Relaxed point defects in Ag2Ga2SeS3 (C2)

Each is one defect in a periodic cell, named by the atoms that it adds and removes. Nearby atoms may have rearranged, and its site needn't be the most stable one. Unless it was free, the lattice is the bulk crystal's, which may come from another functional.

Hg in place of one Ga atom (Ag12Ga11HgS18Se6, charge +1), relaxed in HSE06:
48
Lattice="3.2289 -8.6473 5.1321 3.2289 8.6473 5.1321 -5.5389 0 10.3587" pbc="T T T"
Hg 1.388 2.779 2.56
S 1.137 -1.511 3.626
S 1.065 4.535 4.068
Ag -0.72 -0.453 4.822
Se 2.69 -4.996 5.537
Ag 1.088 -2.872 5.731
Ag 1.354 2.761 5.954
S -0.641 1.33 6.604
S 1.874 -6.511 7.002
Ga 3.624 -0.176 7.043
Ga 3.71 5.696 7.109
S 1.75 -1.322 7.624
S 1.869 4.527 7.753
Ga -0.067 -5.723 8.089
Ga -0.052 -0.095 8.313
Ga -0.008 5.673 8.328
S 4.165 1.216 8.742
S -1.714 -1.572 8.822
S -1.689 4.162 8.752
Ag -3.497 0.046 9.484
Ag 2.331 2.783 9.504
Ag 2.202 -2.729 9.628
Se 0.436 -4.601 10.17
Se 0.42 1.168 10.284
Se 0.219 7.03 10.31
Ag -1.475 -2.94 10.979
Ag 4.502 -0.035 10.988
Ag -1.398 3.025 11.015
S 2.398 4.311 11.62
S -3.013 1.112 11.746
S 2.686 -1.523 11.78
Ga 0.856 -5.867 12.169
Ga 0.948 -0.125 12.228
Ga 0.767 5.739 12.266
S -1.011 -6.974 12.913
S -0.77 -1.468 12.939
S -0.984 4.502 13.03
Ga -2.565 -0.215 13.514
Ga -2.957 -5.937 13.592
Ga -2.74 5.801 13.734
S 1.611 1.362 13.837
Ag 0.017 -2.804 14.936
Ag -0.206 2.858 14.872
Se -2.215 1.17 15.451
Se -2.169 7.143 15.598
Ag 1.517 0.176 16.13
S -0.159 -1.588 17.048
S -0.13 4.227 17.07

Hg in place of one Ga atom (Ag12Ga11HgS18Se6, atomic moments summing to 0.8 μB), relaxed in HSE06:
48
Lattice="3.2289 -8.6473 5.1321 3.2289 8.6473 5.1321 -5.5389 0 10.3587" pbc="T T T"
S 1.07 -1.502 3.613
S 1.104 4.358 3.852
Ag -0.816 -0.009 4.536
Se 3.138 -4.452 4.991
Se 3.204 1.172 5.114
Ag 1.191 -2.858 5.741
Ag 1.322 2.871 5.89
S -0.561 1.339 6.697
Hg 3.715 -5.863 7.142
Ga 3.697 -0.117 7.068
Ga 3.696 5.705 7.063
S 1.847 -1.331 7.687
S 1.69 -7.214 7.758
S 1.879 4.5 7.768
Ga -0.038 -5.945 8.394
Ga 0.023 -0.123 8.361
Ga 0.011 5.67 8.377
S 4.299 1.34 8.727
S -1.681 -1.562 8.841
S -1.685 4.201 8.86
Ag 2.42 -2.824 9.643
Ag -3.488 0.021 9.638
Ag 2.526 2.918 9.652
Se 0.498 -4.581 10.31
Se 0.585 1.171 10.31
Se 0.464 6.968 10.346
Ag 4.457 -0.02 10.893
Ag -1.452 -2.932 11.001
Ag -1.321 2.842 10.998
S 2.629 -1.557 11.832
S -3.137 1.266 11.783
S 2.64 4.206 11.852
Ga 0.941 -5.866 12.282
Ga 0.937 -0.111 12.318
Ga 0.925 5.651 12.297
S -0.922 -7.038 12.903
S -0.86 -1.371 12.911
S -0.951 4.503 12.895
Ga -2.794 -5.823 13.446
Ga -2.685 -0.13 13.485
Ga -2.771 5.724 13.596
S 1.422 1.338 14.011
Ag -0.327 -2.953 14.816
Ag -0.447 2.891 14.762
Se -2.249 7.077 15.502
Ag 1.729 -0.021 16.165
S -0.165 4.247 16.891
S -0.136 -1.561 16.975

Hg in place of one Ga atom (Ag12Ga11HgS18Se6, charge -1), relaxed in HSE06:
48
Lattice="3.2289 -8.6473 5.1321 3.2289 8.6473 5.1321 -5.5389 0 10.3587" pbc="T T T"
S 1.054 -1.492 3.621
S 1.107 4.333 3.84
Ag -0.821 0.016 4.535
Se 3.133 -4.435 4.98
Se 3.186 1.16 5.107
Ag 1.17 -2.868 5.801
Ag 1.313 2.875 5.901
S -0.571 1.345 6.697
Hg 3.665 -5.869 7.091
Ga 3.698 -0.113 7.06
Ga 3.704 5.726 7.079
S 1.643 -7.215 7.75
S 1.847 -1.309 7.7
S 1.891 4.507 7.768
Ga -0.063 -5.943 8.395
Ga 0.03 -0.1 8.369
Ga 0.018 5.662 8.38
S 4.304 1.352 8.707
S -1.671 -1.548 8.842
S -1.661 4.188 8.848
Ag 2.455 -2.806 9.646
Ag -3.484 0.035 9.635
Ag 2.511 2.906 9.649
Se 0.5 -4.573 10.301
Se 0.569 1.183 10.323
Se 0.464 6.967 10.347
Ag 4.441 -0.016 10.861
Ag -1.451 -2.924 11.01
Ag -1.368 2.883 11.033
S 2.623 -1.558 11.848
S -3.15 1.27 11.792
S 2.607 4.2 11.857
Ga 0.935 -5.857 12.275
Ga 0.917 -0.118 12.316
Ga 0.924 5.664 12.306
S -0.926 -7.032 12.881
S -0.871 -1.375 12.929
S -0.948 4.528 12.913
Ga -2.78 -5.797 13.462
Ga -2.715 -0.137 13.464
Ga -2.788 5.719 13.617
S 1.392 1.341 14.01
Ag -0.305 -2.962 14.836
Ag -0.482 2.886 14.768
Se -2.254 7.083 15.508
Ag 1.724 -0.027 16.152
S -0.17 4.254 16.887
S -0.134 -1.561 16.991
